Relaxed structures from a DFT study of TaH3Cp adsorbed on Si-terminated TaSi2(10-12)

They can include metastable forms and reference structures, such as a clean host or a free molecule. Learned potentials proposed many of the starting structures, and made any amorphous part.

A slab (C5H8Si60Ta28), relaxed in rev-vdW-DF2 with the first 45 atoms held:
101
Lattice="14.3049 0 0 -4.6427 10.6756 0 0 0 25" pbc="T T F"
Si 10.787 1.638 6
Si 6.519 2.264 6.038
Si -0.298 5.197 6
Si 9.74 5.822 6.038
Si 2.923 8.755 6
Si -1.344 9.381 6.038
Si 13.721 0.529 6.488
Si 2.636 4.087 6.488
Si 5.857 7.646 6.488
Ta 8.317 0.564 6.88
Si 4.068 1.101 6.86
Ta 11.538 4.123 6.88
Si 7.289 4.66 6.86
Ta 0.454 7.681 6.88
Si 10.509 8.218 6.86
Ta 0.257 3.004 7.31
Ta 3.478 6.563 7.31
Ta 6.698 10.121 7.31
Ta 1.67 0.107 7.74
Ta 4.891 3.665 7.74
Ta 8.112 7.224 7.74
Si 9.069 3.049 7.759
Si -2.015 6.607 7.759
Si 1.205 10.166 7.759
Si 12.182 1.921 8.132
Si 1.098 5.48 8.132
Si 4.319 9.038 8.132
Si 6.761 2.045 8.581
Si 2.493 2.671 8.62
Si 9.981 5.604 8.581
Si 5.714 6.229 8.62
Si -1.103 9.162 8.581
Si 8.935 9.788 8.62
Si 9.695 0.936 9.069
Si -1.389 4.494 9.069
Si 1.831 8.053 9.069
Si 0.042 1.508 9.442
Si 3.263 5.067 9.442
Si 6.483 8.625 9.442
Ta 4.291 0.971 9.461
Ta 7.512 4.53 9.461
Ta 10.733 8.088 9.461
Ta 10.536 3.411 9.891
Ta -0.548 6.97 9.891
Ta 2.672 10.528 9.891
Ta 11.945 0.515 10.299
Si 5.058 3.456 10.335
Ta 0.87 4.069 10.327
Si 8.272 6.999 10.306
Ta 4.087 7.62 10.29
Si -2.824 10.553 10.321
Si 8.16 2.334 10.726
Si 11.39 5.889 10.695
Si 0.317 9.433 10.693
Si 4.924 10.177 11.148
Si 2.696 2.399 11.163
Si 12.782 3.079 11.17
Si 1.678 6.654 11.17
Si 5.942 6.022 11.251
Si 9.149 9.585 11.26
Si 8.85 4.915 11.724
Si -2.241 8.494 11.714
Si 5.667 1.352 11.758
Ta 0.287 1.408 12.035
Ta 3.5 5.037 11.959
Ta 6.744 8.521 12.026
Si 2.587 9.019 12.149
Si 10.401 1.911 12.186
Si -0.723 5.442 12.162
Ta 3.355 0.211 12.441
Ta 9.753 7.353 12.386
Ta 6.514 3.803 12.474
Ta 11.124 4.462 12.825
Ta 0.008 7.944 12.773
Si 12.215 0.266 12.937
Ta 7.943 0.915 12.884
Si 4.367 7.37 12.948
Si 1.229 3.736 13.007
Si 3.792 2.935 13.242
Si 7.37 6.236 13.254
Si -3.715 9.791 13.272
Si 4.986 9.791 13.545
Si 12.743 2.636 13.569
Si 8.918 3.324 13.625
Si 1.519 6.057 13.572
Si -2.229 6.856 13.604
Si 1.026 10.024 13.654
H 3.687 0.679 14.328
H 6.146 3.284 14.293
H 7.25 1.347 14.597
Ta 5.349 1.594 14.624
H 3.501 3.332 16.424
C 4.285 2.588 16.528
H 3.149 0.653 16.574
C 4.101 1.175 16.618
H 6.153 3.829 16.621
C 5.682 2.851 16.654
C 5.38 0.566 16.787
C 6.355 1.608 16.817
H 7.427 1.476 16.933
H 0.928 10.179 16.913

A slab (C5H8Si60Ta28), relaxed in rev-vdW-DF2 with the first 45 atoms held:
101
Lattice="14.3049 0 0 -4.6427 10.6756 0 0 0 25" pbc="T T F"
Si 10.787 1.638 6
Si 6.519 2.264 6.038
Si -0.298 5.197 6
Si 9.74 5.822 6.038
Si 2.923 8.755 6
Si -1.344 9.381 6.038
Si 13.721 0.529 6.488
Si 2.636 4.087 6.488
Si 5.857 7.646 6.488
Ta 8.317 0.564 6.88
Si 4.068 1.101 6.86
Ta 11.538 4.123 6.88
Si 7.289 4.66 6.86
Ta 0.454 7.681 6.88
Si 10.509 8.218 6.86
Ta 0.257 3.004 7.31
Ta 3.478 6.563 7.31
Ta 6.698 10.121 7.31
Ta 1.67 0.107 7.74
Ta 4.891 3.665 7.74
Ta 8.112 7.224 7.74
Si 9.069 3.049 7.759
Si -2.015 6.607 7.759
Si 1.205 10.166 7.759
Si 12.182 1.921 8.132
Si 1.098 5.48 8.132
Si 4.319 9.038 8.132
Si 6.761 2.045 8.581
Si 2.493 2.671 8.62
Si 9.981 5.604 8.581
Si 5.714 6.229 8.62
Si -1.103 9.162 8.581
Si 8.935 9.788 8.62
Si 9.695 0.936 9.069
Si -1.389 4.494 9.069
Si 1.831 8.053 9.069
Si 0.042 1.508 9.442
Si 3.263 5.067 9.442
Si 6.483 8.625 9.442
Ta 4.291 0.971 9.461
Ta 7.512 4.53 9.461
Ta 10.733 8.088 9.461
Ta 10.536 3.411 9.891
Ta -0.548 6.97 9.891
Ta 2.672 10.528 9.891
Ta 11.952 0.511 10.303
Si 5.014 3.433 10.299
Ta 0.853 4.073 10.294
Si 8.287 7.016 10.338
Ta 4.077 7.628 10.315
Si -2.817 10.57 10.308
Si 8.185 2.307 10.691
Si 11.414 5.866 10.697
Si 0.303 9.445 10.677
Si 5.998 6.018 11.037
Si 12.778 3.079 11.171
Si 1.689 6.616 11.152
Si 9.153 9.584 11.249
Si 4.926 10.161 11.181
Si 2.693 2.476 11.278
Si 5.651 1.357 11.709
Si 8.837 4.91 11.68
Si -2.197 8.481 11.7
Ta 0.28 1.411 12.04
Ta 3.546 4.979 12.058
Ta 6.711 8.436 12.073
Si 2.426 9.114 12.14
Si 10.426 1.909 12.178
Si -0.689 5.463 12.18
Ta 3.328 0.234 12.372
Ta 6.512 3.753 12.382
Ta 9.832 7.347 12.402
Ta 7.924 0.901 12.825
Ta 0.06 8.051 12.821
Si 12.208 0.275 12.938
Si 1.165 3.879 12.941
Ta 11.096 4.517 12.865
Si 4.099 7.538 13
Si -3.688 9.789 13.237
Si 4.157 2.616 13.277
Si 5.831 6.049 13.368
H 8.151 7.549 13.427
Si 12.755 2.699 13.589
Si 1.793 6.345 13.582
Si -2.089 6.888 13.633
Si 4.961 9.822 13.622
Si 8.869 3.18 13.658
Si 1.01 10.472 13.655
H 9.948 6.163 13.957
H 7.279 4.042 14.251
Ta 8.142 5.725 14.296
H 7.658 8.312 15.898
C 7.854 7.263 16.108
H 10.091 7.186 16.186
C 6.868 6.242 16.268
H 5.791 6.389 16.282
C 9.138 6.668 16.258
C 7.552 5.011 16.502
C 8.955 5.272 16.49
H 7.084 4.043 16.662
H 9.742 4.542 16.651

A slab (C5H8Si60Ta28), relaxed in rev-vdW-DF2 with the first 45 atoms held:
101
Lattice="14.3049 0 0 -4.6427 10.6756 0 0 0 25" pbc="T T F"
Si 10.787 1.638 6
Si 6.519 2.264 6.038
Si -0.298 5.197 6
Si 9.74 5.822 6.038
Si 2.923 8.755 6
Si -1.344 9.381 6.038
Si 13.721 0.529 6.488
Si 2.636 4.087 6.488
Si 5.857 7.646 6.488
Ta 8.317 0.564 6.88
Si 4.068 1.101 6.86
Ta 11.538 4.123 6.88
Si 7.289 4.66 6.86
Ta 0.454 7.681 6.88
Si 10.509 8.218 6.86
Ta 0.257 3.004 7.31
Ta 3.478 6.563 7.31
Ta 6.698 10.121 7.31
Ta 1.67 0.107 7.74
Ta 4.891 3.665 7.74
Ta 8.112 7.224 7.74
Si 9.069 3.049 7.759
Si -2.015 6.607 7.759
Si 1.205 10.166 7.759
Si 12.182 1.921 8.132
Si 1.098 5.48 8.132
Si 4.319 9.038 8.132
Si 6.761 2.045 8.581
Si 2.493 2.671 8.62
Si 9.981 5.604 8.581
Si 5.714 6.229 8.62
Si -1.103 9.162 8.581
Si 8.935 9.788 8.62
Si 9.695 0.936 9.069
Si -1.389 4.494 9.069
Si 1.831 8.053 9.069
Si 0.042 1.508 9.442
Si 3.263 5.067 9.442
Si 6.483 8.625 9.442
Ta 4.291 0.971 9.461
Ta 7.512 4.53 9.461
Ta 10.733 8.088 9.461
Ta 10.536 3.411 9.891
Ta -0.548 6.97 9.891
Ta 2.672 10.528 9.891
Ta 11.95 0.503 10.29
Si 5.039 3.436 10.321
Ta 0.861 4.074 10.299
Si 8.279 7.015 10.335
Ta 4.09 7.628 10.328
Si -2.813 10.558 10.306
Si 8.18 2.316 10.693
Si 11.381 5.893 10.726
Si 0.306 9.448 10.695
Si 12.787 3.06 11.149
Si 5.916 5.957 11.161
Si 1.698 6.637 11.171
Si 4.899 10.213 11.171
Si 2.707 2.468 11.26
Si 9.163 9.582 11.251
Si 5.622 1.377 11.714
Si -2.234 8.474 11.724
Si 8.888 4.911 11.758
Ta 0.303 1.405 12.026
Ta 3.508 4.966 12.035
Ta 6.721 8.596 11.959
Si 10.449 1.903 12.149
Si -0.684 5.47 12.187
Si 2.497 9.001 12.162
Ta 3.312 0.236 12.386
Ta 6.575 3.77 12.441
Ta 9.734 7.362 12.473
Ta 7.871 0.827 12.774
Ta 0.04 8.02 12.825
Si 12.23 0.253 12.948
Si 1.131 3.826 12.937
Ta 11.162 4.474 12.884
Si 4.453 7.292 13.009
Si 7.008 6.493 13.239
Si 4.148 2.674 13.272
Si -3.715 9.795 13.254
Si 12.846 2.672 13.545
Si 1.66 6.196 13.569
Si -2.166 6.883 13.625
Si 4.736 9.613 13.572
Si 0.992 10.415 13.604
Si 8.887 2.907 13.659
H 6.905 4.238 14.328
H 9.365 6.844 14.29
H 10.468 4.907 14.598
Ta 8.567 5.155 14.622
H 6.716 6.913 16.404
C 7.498 6.168 16.515
H 6.356 4.237 16.573
C 7.31 4.756 16.616
C 8.895 6.427 16.644
H 9.368 7.405 16.605
C 8.587 4.145 16.793
C 9.564 5.185 16.818
H 8.773 3.083 16.927
H 10.635 5.051 16.939

A slab (C5H8Si60Ta28), relaxed in rev-vdW-DF2 with the first 45 atoms held:
101
Lattice="14.3049 0 0 -4.6427 10.6756 0 0 0 25" pbc="T T F"
Si 10.787 1.638 6
Si 6.519 2.264 6.038
Si -0.298 5.197 6
Si 9.74 5.822 6.038
Si 2.923 8.755 6
Si -1.344 9.381 6.038
Si 13.721 0.529 6.488
Si 2.636 4.087 6.488
Si 5.857 7.646 6.488
Ta 8.317 0.564 6.88
Si 4.068 1.101 6.86
Ta 11.538 4.123 6.88
Si 7.289 4.66 6.86
Ta 0.454 7.681 6.88
Si 10.509 8.218 6.86
Ta 0.257 3.004 7.31
Ta 3.478 6.563 7.31
Ta 6.698 10.121 7.31
Ta 1.67 0.107 7.74
Ta 4.891 3.665 7.74
Ta 8.112 7.224 7.74
Si 9.069 3.049 7.759
Si -2.015 6.607 7.759
Si 1.205 10.166 7.759
Si 12.182 1.921 8.132
Si 1.098 5.48 8.132
Si 4.319 9.038 8.132
Si 6.761 2.045 8.581
Si 2.493 2.671 8.62
Si 9.981 5.604 8.581
Si 5.714 6.229 8.62
Si -1.103 9.162 8.581
Si 8.935 9.788 8.62
Si 9.695 0.936 9.069
Si -1.389 4.494 9.069
Si 1.831 8.053 9.069
Si 0.042 1.508 9.442
Si 3.263 5.067 9.442
Si 6.483 8.625 9.442
Ta 4.291 0.971 9.461
Ta 7.512 4.53 9.461
Ta 10.733 8.088 9.461
Ta 10.536 3.411 9.891
Ta -0.548 6.97 9.891
Ta 2.672 10.528 9.891
Ta 11.95 0.512 10.3
Si 5.042 3.449 10.316
Ta 0.858 4.075 10.302
Si 8.271 7.001 10.308
Ta 4.084 7.626 10.301
Si -2.823 10.563 10.304
Si 8.172 2.328 10.711
Si 11.401 5.877 10.701
Si 0.321 9.434 10.695
Si 12.773 3.08 11.175
Si 5.919 6.019 11.233
Si 1.69 6.631 11.177
Si 4.913 10.188 11.17
Si 2.711 2.471 11.264
Si 9.153 9.583 11.263
Si 5.671 1.352 11.665
Si 8.871 4.921 11.715
Si -2.208 8.479 11.718
Ta 0.296 1.417 12.023
Ta 3.515 4.964 12.03
Ta 6.739 8.533 12.007
Si 10.389 1.912 12.213
Si -0.686 5.491 12.217
Si 2.526 9.055 12.228
Ta 3.327 0.242 12.365
Ta 6.536 3.803 12.429
Ta 9.776 7.351 12.387
Ta 0.057 8.046 12.846
Si 12.209 0.286 12.939
Ta 7.947 0.884 12.854
Ta 11.121 4.479 12.861
Si 1.108 3.829 12.95
Si 4.352 7.325 12.959
Si 7.396 6.305 13.187
Si -3.694 9.796 13.244
Si 4.282 2.66 13.287
Si 12.776 2.661 13.582
Si 1.67 6.203 13.581
Si -2.207 6.878 13.632
Si 4.885 9.644 13.564
Si 0.937 10.528 13.634
Si 8.863 3.318 13.691
H 6.377 3.996 14.395
H 7.956 1.071 14.811
Ta 6.511 2.24 14.964
H 8.162 3.152 15.26
H 3.656 2.452 16.242
C 4.696 2.354 16.539
H 4.973 0.129 16.663
C 5.391 1.127 16.765
C 5.592 3.426 16.838
H 5.365 4.486 16.761
C 6.712 1.446 17.211
C 6.829 2.863 17.263
H 7.489 0.731 17.467
H 7.708 3.42 17.572

A slab (C5H8Si60Ta28), relaxed in rev-vdW-DF2 with the first 45 atoms held:
101
Lattice="14.3049 0 0 -4.6427 10.6756 0 0 0 25" pbc="T T F"
Si 10.787 1.638 6
Si 6.519 2.264 6.038
Si -0.298 5.197 6
Si 9.74 5.822 6.038
Si 2.923 8.755 6
Si -1.344 9.381 6.038
Si 13.721 0.529 6.488
Si 2.636 4.087 6.488
Si 5.857 7.646 6.488
Ta 8.317 0.564 6.88
Si 4.068 1.101 6.86
Ta 11.538 4.123 6.88
Si 7.289 4.66 6.86
Ta 0.454 7.681 6.88
Si 10.509 8.218 6.86
Ta 0.257 3.004 7.31
Ta 3.478 6.563 7.31
Ta 6.698 10.121 7.31
Ta 1.67 0.107 7.74
Ta 4.891 3.665 7.74
Ta 8.112 7.224 7.74
Si 9.069 3.049 7.759
Si -2.015 6.607 7.759
Si 1.205 10.166 7.759
Si 12.182 1.921 8.132
Si 1.098 5.48 8.132
Si 4.319 9.038 8.132
Si 6.761 2.045 8.581
Si 2.493 2.671 8.62
Si 9.981 5.604 8.581
Si 5.714 6.229 8.62
Si -1.103 9.162 8.581
Si 8.935 9.788 8.62
Si 9.695 0.936 9.069
Si -1.389 4.494 9.069
Si 1.831 8.053 9.069
Si 0.042 1.508 9.442
Si 3.263 5.067 9.442
Si 6.483 8.625 9.442
Ta 4.291 0.971 9.461
Ta 7.512 4.53 9.461
Ta 10.733 8.088 9.461
Ta 10.536 3.411 9.891
Ta -0.548 6.97 9.891
Ta 2.672 10.528 9.891
Ta 11.95 0.512 10.3
Si 5.042 3.449 10.316
Ta 0.859 4.075 10.302
Si 8.271 7.001 10.308
Ta 4.084 7.626 10.301
Si -2.823 10.563 10.304
Si 8.172 2.328 10.711
Si 11.401 5.877 10.701
Si 0.321 9.434 10.695
Si 12.773 3.081 11.175
Si 5.918 6.019 11.233
Si 1.69 6.631 11.177
Si 4.913 10.188 11.17
Si 2.711 2.471 11.264
Si 9.153 9.583 11.262
Si 5.672 1.352 11.664
Si 8.871 4.921 11.715
Si -2.208 8.479 11.718
Ta 0.296 1.417 12.023
Ta 3.515 4.964 12.029
Ta 6.739 8.533 12.007
Si 10.39 1.912 12.213
Si -0.686 5.492 12.217
Si 2.526 9.056 12.229
Ta 3.327 0.243 12.365
Ta 6.537 3.803 12.428
Ta 9.776 7.352 12.387
Ta 0.057 8.046 12.846
Si 12.209 0.286 12.939
Ta 7.947 0.884 12.855
Ta 11.122 4.479 12.861
Si 1.108 3.829 12.95
Si 4.351 7.326 12.958
Si 7.397 6.306 13.187
Si -3.694 9.796 13.244
Si 4.284 2.662 13.287
Si 12.775 2.659 13.582
Si 1.671 6.204 13.581
Si -2.206 6.878 13.632
Si 4.886 9.645 13.565
Si 0.936 10.529 13.635
Si 8.864 3.317 13.69
H 6.384 3.999 14.393
H 7.951 1.068 14.812
Ta 6.511 2.243 14.963
H 8.165 3.149 15.26
H 3.664 2.571 16.236
C 4.698 2.424 16.533
H 4.875 0.188 16.643
C 5.337 1.165 16.754
C 5.64 3.453 16.841
H 5.461 4.523 16.772
C 6.668 1.422 17.207
C 6.849 2.832 17.269
H 7.412 0.671 17.461
H 7.752 3.346 17.585
